Relaxed structures from a DFT study of these cases:
- the Ru-N pair (Ru on Cu's site and interstitial N) in Cu (Fm-3m); 108-site supercell
- Ru on Cu's site in Cu (Fm-3m); 108-site supercell
- interstitial N in Cu (Fm-3m); 108-site supercell

They can include metastable forms, forms that only their symmetry keeps from distorting, and reference structures, such as a clean host or a free molecule. Many lattices were held, and may come from another functional. Learned potentials proposed many of the starting structures, and made any amorphous part.

A supercell with Ru in place of Cu and interstitial N (107 Cu, 1 N and 1 Ru atoms), relaxed in r2SCAN:
109
Lattice="0 0 10.7158 10.7158 0 0 0 10.7158 0" pbc="T T T"
Cu 1.786 0 1.782
Cu 5.204 0 1.804
N 7.144 0 1.77
Cu 9.084 0 1.804
Cu 0.033 1.815 1.79
Cu 3.539 1.815 1.79
Cu 7.144 1.94 1.804
Cu 1.786 3.586 1.792
Cu 5.329 3.605 1.79
Cu 8.959 3.605 1.79
Cu 0.014 5.358 1.792
Cu 3.558 5.358 1.792
Cu 7.144 5.358 1.782
Cu 1.786 7.13 1.792
Cu 5.329 7.111 1.79
Cu 8.959 7.111 1.79
Cu 7.144 8.776 1.804
Cu 0.033 8.901 1.79
Cu 3.539 8.901 1.79
Cu 0.027 0 3.594
Cu 3.544 0 3.594
Cu 1.786 1.801 3.591
Cu 5.327 1.817 3.6
Cu 8.961 1.817 3.6
Cu 0.012 3.584 3.584
Cu 3.56 3.584 3.584
Cu 7.144 3.599 3.594
Cu 1.786 5.358 3.581
Cu 5.343 5.358 3.591
Cu 8.945 5.358 3.591
Cu 0.012 7.132 3.584
Cu 3.56 7.132 3.584
Cu 7.144 7.116 3.594
Cu 1.786 8.915 3.591
Cu 5.327 8.899 3.6
Cu 8.961 8.899 3.6
Cu 7.144 0 3.696
Cu 1.786 0 5.36
Cu 5.336 0 5.377
Cu 8.952 0 5.377
Cu 0.009 1.796 5.37
Cu 3.563 1.796 5.37
Cu 7.144 1.808 5.377
Cu 1.786 3.581 5.365
Cu 5.347 3.581 5.37
Cu 8.94 3.581 5.37
Cu 0.009 5.358 5.365
Cu 3.563 5.358 5.365
Cu 7.144 5.358 5.36
Cu 1.786 7.135 5.365
Cu 5.347 7.135 5.37
Cu 8.94 7.135 5.37
Cu 0.009 8.919 5.37
Cu 3.563 8.919 5.37
Cu 7.144 8.908 5.377
Cu 0.022 0 7.132
Cu 3.55 0 7.132
Cu 7.144 0 7.149
Cu 1.786 1.796 7.136
Cu 5.345 1.799 7.142
Cu 8.943 1.799 7.142
Cu 0.009 3.581 7.142
Cu 3.563 3.581 7.142
Cu 7.144 3.594 7.132
Cu 1.786 5.358 7.144
Cu 5.348 5.358 7.136
Cu 8.94 5.358 7.136
Cu 0.009 7.135 7.142
Cu 3.563 7.135 7.142
Cu 7.144 7.122 7.132
Cu 1.786 8.919 7.136
Cu 5.345 8.917 7.142
Cu 8.943 8.917 7.142
Cu 1.786 0 8.915
Cu 5.31 0 8.889
Cu 8.978 0 8.889
Cu 0.025 1.8 8.91
Cu 3.547 1.8 8.91
Cu 7.144 1.834 8.889
Cu 1.786 3.582 8.921
Cu 5.344 3.597 8.91
Cu 8.944 3.597 8.91
Cu 0.01 5.358 8.921
Cu 3.562 5.358 8.921
Cu 7.144 5.358 8.915
Cu 1.786 7.134 8.921
Cu 5.344 7.119 8.91
Cu 8.944 7.119 8.91
Cu 0.025 8.916 8.91
Cu 3.547 8.916 8.91
Cu 7.144 8.882 8.889
Ru 7.144 0 10.624
Cu 0.021 0 10.695
Cu 3.551 0 10.695
Cu 1.786 1.798 10.705
Cu 5.303 1.841 10.677
Cu 8.985 1.841 10.677
Cu 0.017 3.589 10.707
Cu 3.555 3.589 10.707
Cu 7.144 3.593 10.695
Cu 1.786 5.358 10.711
Cu 5.345 5.358 10.705
Cu 8.942 5.358 10.705
Cu 0.017 7.127 10.707
Cu 3.555 7.127 10.707
Cu 7.144 7.123 10.695
Cu 1.786 8.917 10.705
Cu 5.303 8.875 10.677
Cu 8.985 8.875 10.677

A supercell with Ru in place of Cu and interstitial N (107 Cu, 1 N and 1 Ru atoms), relaxed in r2SCAN:
109
Lattice="0 0 10.7158 10.7158 0 0 0 10.7158 0" pbc="T T T"
Cu 1.809 0.02 1.788
Cu 5.318 0.017 1.809
Cu 8.963 0.141 1.819
Cu 0.034 1.822 1.791
Cu 3.565 1.801 1.79
Cu 7.127 1.826 1.809
Cu 1.797 3.579 1.789
Cu 5.343 3.579 1.79
Cu 8.936 3.58 1.792
Cu 0.022 5.336 1.789
Cu 3.565 5.347 1.789
Cu 7.124 5.335 1.788
Cu 8.934 7.02 1.79
Cu 1.808 7.122 1.789
Cu 5.321 7.11 1.791
Cu 0.124 8.926 1.79
Cu 3.564 8.924 1.792
Cu 7.003 8.897 1.819
N 8.914 8.946 1.77
Cu 0.031 0.028 3.603
Cu 3.565 0.014 3.592
Cu 7.118 0.026 3.602
Cu 1.797 1.801 3.583
Cu 5.343 1.801 3.587
Cu 8.935 1.822 3.606
Cu 0.016 3.576 3.588
Cu 3.569 3.575 3.581
Cu 7.13 3.579 3.592
Cu 1.794 5.35 3.581
Cu 5.343 5.347 3.583
Cu 8.933 5.336 3.594
Cu 0.027 7.117 3.599
Cu 3.567 7.128 3.588
Cu 7.116 7.113 3.603
Cu 1.808 8.926 3.594
Cu 5.321 8.925 3.606
Cu 8.934 8.926 3.696
Cu 1.793 0.007 5.365
Cu 5.346 0.008 5.37
Cu 8.932 0.02 5.381
Cu 0.011 1.801 5.369
Cu 3.568 1.798 5.365
Cu 7.136 1.798 5.37
Cu 1.792 3.576 5.364
Cu 5.346 3.576 5.365
Cu 8.933 3.579 5.368
Cu 0.009 5.35 5.366
Cu 3.568 5.352 5.364
Cu 7.137 5.351 5.365
Cu 1.794 7.135 5.366
Cu 5.343 7.133 5.369
Cu 8.933 7.122 5.38
Cu 0.022 8.926 5.38
Cu 3.565 8.926 5.368
Cu 7.124 8.928 5.381
Cu 0.02 0.014 7.137
Cu 3.563 0.007 7.135
Cu 7.132 0.012 7.146
Cu 1.793 1.798 7.14
Cu 5.344 1.799 7.134
Cu 8.934 1.801 7.137
Cu 0.009 3.575 7.141
Cu 3.568 3.576 7.14
Cu 7.137 3.581 7.135
Cu 8.933 5.347 7.137
Cu 1.792 5.352 7.14
Cu 5.346 5.351 7.14
Cu 0.016 7.128 7.139
Cu 3.569 7.135 7.141
Cu 7.13 7.124 7.137
Cu 1.797 8.926 7.137
Cu 5.343 8.926 7.137
Cu 8.936 8.924 7.136
Cu 1.799 0.008 8.918
Cu 5.327 0.007 8.898
Cu 8.952 0.017 8.89
Cu 0.015 1.801 8.915
Cu 3.562 1.799 8.916
Cu 7.137 1.817 8.898
Cu 1.793 3.576 8.918
Cu 5.344 3.582 8.916
Cu 8.934 3.579 8.915
Cu 0.011 5.347 8.915
Cu 7.136 5.345 8.918
Cu 3.568 5.351 8.918
Cu 1.797 7.133 8.915
Cu 5.343 7.129 8.915
Cu 8.935 7.11 8.893
Cu 0.034 8.925 8.893
Cu 3.565 8.926 8.915
Cu 7.127 8.907 8.89
Cu 8.963 8.897 10.575
Cu 0.03 0.026 10.69
Cu 3.574 0.012 10.704
Ru 7.113 0.031 10.685
Cu 1.799 1.798 10.708
Cu 5.327 1.817 10.709
Cu 8.952 1.826 10.699
Cu 0.02 3.579 10.702
Cu 3.563 3.581 10.709
Cu 7.132 3.57 10.704
Cu 5.346 5.345 10.708
Cu 8.932 5.335 10.696
Cu 1.793 5.351 10.709
Cu 0.031 7.113 10.688
Cu 3.565 7.124 10.702
Cu 7.118 7.114 10.69
Cu 1.809 8.928 10.696
Cu 5.318 8.907 10.699

A supercell with Ru in place of Cu and interstitial N (107 Cu, 1 N and 1 Ru atoms), relaxed in r2SCAN:
109
Lattice="0 0 10.7158 10.7158 0 0 0 10.7158 0" pbc="T T T"
Ru 7.183 0 0.026
Cu 10.689 0 0.025
Cu 1.759 1.81 0.028
Cu 5.364 1.831 0.026
Cu 8.951 1.823 0.013
Cu 3.566 3.6 0.02
Cu 7.153 3.586 0.006
Cu 10.713 3.591 0.007
Cu 1.776 5.358 0.013
Cu 5.367 5.358 0.013
Cu 8.933 5.358 0.006
Cu 3.566 7.116 0.02
Cu 7.153 7.13 0.006
Cu 10.713 7.125 0.007
Cu 1.759 8.906 0.028
Cu 5.364 8.885 0.026
Cu 8.951 8.893 0.013
Cu 3.575 0 0.125
Cu 1.764 0 1.813
Cu 5.361 0 1.826
Cu 8.96 0 1.827
Cu 3.564 1.808 1.816
Cu 7.156 1.816 1.817
Cu 10.713 1.8 1.803
Cu 1.78 3.586 1.799
Cu 5.361 3.589 1.801
Cu 8.936 3.587 1.799
Cu 3.57 5.358 1.798
Cu 7.152 5.358 1.796
Cu 10.713 5.358 1.798
Cu 1.78 7.13 1.799
Cu 5.361 7.127 1.801
Cu 8.936 7.129 1.799
Cu 3.564 8.907 1.816
Cu 7.156 8.9 1.817
Cu 10.713 8.916 1.803
Cu 0.002 0 3.586
Cu 3.568 0 3.581
Cu 7.155 0 3.571
Cu 1.774 1.802 3.576
Cu 5.367 1.804 3.575
Cu 8.937 1.798 3.581
Cu 3.571 3.584 3.575
Cu 7.152 3.587 3.579
Cu 10.714 3.583 3.576
Cu 1.783 5.358 3.573
Cu 5.361 5.358 3.578
Cu 8.936 5.358 3.576
Cu 3.571 7.132 3.575
Cu 7.152 7.128 3.579
Cu 10.714 7.133 3.576
Cu 1.774 8.914 3.576
Cu 5.367 8.911 3.575
Cu 8.937 8.918 3.581
Cu 1.772 0 5.337
Cu 5.38 0 5.33
Cu 8.929 0 5.345
Cu 3.571 1.809 5.333
Cu 7.154 1.795 5.348
Cu 10.71 1.798 5.349
Cu 1.783 3.584 5.348
Cu 5.364 3.584 5.348
Cu 3.573 5.358 5.348
Cu 1.783 7.132 5.348
Cu 5.364 7.132 5.348
Cu 3.571 8.907 5.333
Cu 7.154 8.921 5.348
Cu 10.71 8.917 5.349
Cu 8.934 3.583 5.351
Cu 7.154 5.358 5.353
Cu 10.714 5.358 5.35
Cu 8.934 7.133 5.351
Cu 3.58 0 7.013
Cu 7.167 0 7.124
Cu 10.692 0 7.107
Cu 1.76 1.814 7.113
Cu 5.378 1.815 7.112
Cu 8.934 1.805 7.123
Cu 3.571 3.598 7.121
Cu 7.153 3.586 7.133
Cu 10.71 3.586 7.132
Cu 1.776 5.358 7.127
Cu 5.368 5.358 7.127
Cu 8.933 5.358 7.134
Cu 3.571 7.118 7.121
Cu 7.153 7.13 7.133
Cu 10.71 7.13 7.132
Cu 1.76 8.901 7.113
Cu 5.378 8.901 7.112
Cu 8.934 8.911 7.123
Cu 1.629 0 8.92
N 3.531 0 8.922
Cu 5.449 0 8.92
Cu 8.962 0 8.907
Cu 7.165 1.818 8.913
Cu 10.695 1.818 8.924
Cu 3.556 1.917 8.926
Cu 1.763 3.603 8.926
Cu 5.37 3.6 8.924
Cu 8.931 3.588 8.924
Cu 3.568 5.358 8.927
Cu 7.151 5.358 8.926
Cu 10.706 5.358 8.925
Cu 1.763 7.113 8.926
Cu 5.37 7.115 8.924
Cu 8.931 7.127 8.924
Cu 3.556 8.799 8.926
Cu 7.165 8.898 8.913
Cu 10.695 8.898 8.924
